Relaxed surfaces of BeS (F-43m)

Miller indices refer to the conventional cell with roughly a = 4.9 Å. A slab's termination, or an adsorbate's site, needn't be the most stable one. Unless it was free, the lattice is the bulk crystal's, which may come from another functional.

A (110) slab (12 Be and 12 S atoms), relaxed in r2SCAN+rVV10 with the first 8 atoms held:
24
Lattice="3.4401 0 0 0 4.865 0 0 0 32.5206" pbc="T T F"
Be 0 0 13.68
S 1.72 1.216 13.68
Be 1.72 2.433 15.4
S 0 3.649 15.4
Be 0 0 17.12
S 1.72 1.216 17.12
Be 1.72 2.433 18.84
S 0 3.649 18.84
S 1.72 1.256 6.72
Be 0 0.308 7.186
Be 1.72 2.419 8.463
S 0 3.637 8.529
S 1.72 1.219 10.236
Be 0 4.862 10.262
Be 1.72 2.428 11.959
S 0 3.644 11.967
S 1.72 1.212 20.553
Be 0 4.861 20.562
Be 1.72 2.43 22.259
S 0 3.652 22.284
S 1.72 1.204 23.992
Be 0 4.852 24.058
Be 1.72 2.741 25.335
S 0 3.688 25.801
